Relaxed structures: amorphous Al40Hf36Si24 oxide

A learned potential made each cell by melting and quenching, and DFT then relaxed it at 0 K.

A cell of the glass, with its volume free (Al14Hf12O63Si9), relaxed in r2SCAN+rVV10:
98
Lattice="10.4831 0 0 0 10.4831 0 0 0 10.4831" pbc="T T T"
O 7.933 3.649 0.086
O 1.48 7.18 0.053
Si 6.893 9.255 0.101
Hf 3.905 2.123 0.564
O 5.416 3.619 0.557
Hf 3.338 7.851 0.748
O 0.035 9.278 0.717
Si 9.537 0.092 0.761
Hf 9.456 4.525 0.879
O 7.82 0.046 1.034
O 2.019 1.484 0.976
O 6.315 8.421 1.309
O 5.369 0.925 1.403
Al 0.35 7.689 1.731
O 9.994 1.251 1.783
O 10.476 5.94 1.989
O 4.035 6.451 1.965
Si 6.739 0.81 2.175
Si 1.109 1.304 2.307
O 3.703 3.226 2.297
Hf 5.648 3.809 2.525
O 3.996 9.177 2.474
O 7.243 2.276 2.614
O 1.92 7.753 2.689
O 9.53 3.785 2.816
O 6.903 5.383 2.826
O 9.634 8.279 2.946
Al 5.625 8.781 2.869
O 1.344 10.373 2.956
O 1.374 2.433 3.408
Al 3.078 6.38 3.445
Al 2.529 9.286 3.423
O 6.632 10.219 3.423
Al 0.163 4.987 3.585
Al 8.672 2.581 3.738
O 1.95 5.029 3.659
O 4.723 5.225 4.05
Si 6.144 6.056 4.083
Hf 2.961 3.34 4.221
O 5.855 7.656 4.182
O 5.008 2.692 4.349
O 8.984 1.011 4.386
O 9.601 6.148 4.536
Si 9.642 7.797 4.471
O 7.662 3.461 4.938
O 3.055 7.055 5.127
O 2.814 9.637 5.115
O 8.251 8.311 5.228
O 10.435 3.944 5.263
Hf 7.788 10.294 5.299
O 0.396 8.296 5.352
O 6.993 5.972 5.507
Al 6.17 2.818 5.659
O 2.086 2.069 5.982
O 3.189 4.336 6.043
Hf 8.756 4.86 6.001
Al 1.964 8.255 6.097
O 6.761 1.265 6.174
Al 2.617 0.391 6.332
Al 6.602 7.653 6.25
Al 0.625 2.933 6.526
O 6.189 9.359 6.51
Al 3.469 6.019 6.571
O 4.058 1.044 7.04
O 5.106 6.89 7.095
O 9.783 2.093 7.152
O 5.526 3.395 7.176
O 9.774 5.91 7.424
O 2.097 6.933 7.395
O 1.882 9.654 7.392
O 8.626 10.033 7.455
Hf 3.584 3.096 7.691
O 7.805 7.455 7.729
Hf 5.791 0.458 7.842
O 7.923 4.283 7.774
O 1.283 3.865 7.964
Al 8.925 1.169 8.248
O 3.919 5.151 8.288
Si 8.775 8.645 8.315
O 10.366 8.333 8.527
Al 8.189 5.833 8.604
O 7.323 1.601 8.731
Si 5.027 6.289 8.662
Hf 0.697 6.434 8.747
O 1.591 1.452 8.764
O 4.861 2 9.172
Hf 6.505 3.423 9.226
O 6.434 5.654 9.186
Hf 1.278 9.982 9.315
Si 1.366 2.952 9.372
O 5.905 9.795 9.482
O 9.773 0.577 9.697
O 4.444 7.336 9.695
O 2.878 3.383 9.76
O 9.378 6.002 9.914
O 8.227 8.726 9.856
O 2.864 9.639 10.284
O 0.286 3.456 10.403

A cell of the glass, with its volume free (Al14Hf12O63Si9), relaxed in r2SCAN+rVV10:
98
Lattice="10.6205 0 0 0 10.6205 0 0 0 10.6205" pbc="T T T"
Al 4.524 9.839 0.003
Hf 10.324 5.564 0.097
Al 3.719 2.217 0.208
Si 7.005 6.594 0.205
O 1.69 8.609 0.453
O 3.272 4.056 0.573
Al 9.021 8.625 0.565
Si 6.573 1.24 0.721
O 5.365 2.264 0.782
O 6.088 10.236 0.842
O 2.277 1.673 1.029
O 1.704 6.118 0.967
O 10.157 7.406 0.999
O 7.417 7.901 1.134
O 6.49 5.475 1.217
Hf 1.514 10.558 1.373
O 3.542 10.008 1.497
O 9.31 4.897 1.654
O 9.023 9.813 1.795
Al 2.502 4.834 1.925
Al 1.092 7.575 1.865
O 7.369 1.256 2.167
Hf 7.242 9.689 2.598
O 1.221 3.775 2.703
Hf 7.53 5.034 2.881
O 4.154 7.75 2.889
O 1.245 8.989 2.909
Al 10.308 4.751 3.139
O 3.902 5.118 3.064
Al 3.999 9.478 3.075
O 1.067 0.893 3.233
O 6.285 3.474 3.302
O 0.788 6.273 3.304
Si 1.693 2.393 3.587
O 3.317 2.454 3.592
O 9.025 3.521 3.578
O 5.506 10.209 3.641
Al 4.585 3.608 3.849
Si 4.548 6.506 3.801
O 8.969 6.18 3.9
O 6.176 6.305 3.929
Hf 7.707 2.125 3.997
O 8.188 0.201 4.244
O 7.609 8.417 4.428
Al 1.208 10.012 4.396
O 3.098 10.175 4.436
O 10.039 9.234 4.786
Hf 10.481 7.248 4.883
O 0.998 2.729 4.999
O 3.885 6.519 5.247
Si 8.495 9.558 5.218
Al 7.458 6.724 5.298
O 6.194 1.743 5.376
O 4.746 3.935 5.548
O 7.571 4.863 5.451
O 1.602 8.338 5.523
Hf 4.695 0.096 5.6
O 1.032 0.169 6.014
Al 2.491 6.887 6.111
O 5.329 9.007 6.11
O 8.892 2.629 6.162
O 0.958 5.992 6.178
O 9.072 7.192 6.327
Si 5.524 2.869 6.433
Hf 0.231 1.991 6.689
Si 8.075 3.961 6.682
O 8.078 9.871 6.718
Al 1.949 9.487 6.902
O 6.695 6.996 6.97
O 4.522 1.798 7.089
O 3.418 10.349 7.239
O 6.704 3.41 7.417
O 3.017 7.772 7.528
O 0.772 3.617 7.553
Al 0.199 5.214 7.59
O 8.975 4.929 7.668
Hf 5.163 8.155 7.899
O 9.774 0.659 8.143
Hf 8.295 6.973 8.234
O 1.526 1.183 8.347
Al 3.328 1.249 8.291
O 1.064 9.245 8.449
Hf 7.888 10.475 8.643
O 6.053 9.737 8.669
O 0.071 6.51 8.834
Si 0.465 0.109 8.953
O 2.689 5.62 9.016
O 3.245 2.914 9.122
O 6.361 7.032 9.392
O 8.696 8.769 9.402
Hf 2.178 7.566 9.474
Si 2.441 4.193 9.731
O 3.961 0.651 9.815
O 4.03 8.368 9.76
O 7.518 1.251 10.029
O 0.858 4.066 10.122
O 8.399 6.027 10.088
O 0.155 0.061 10.506
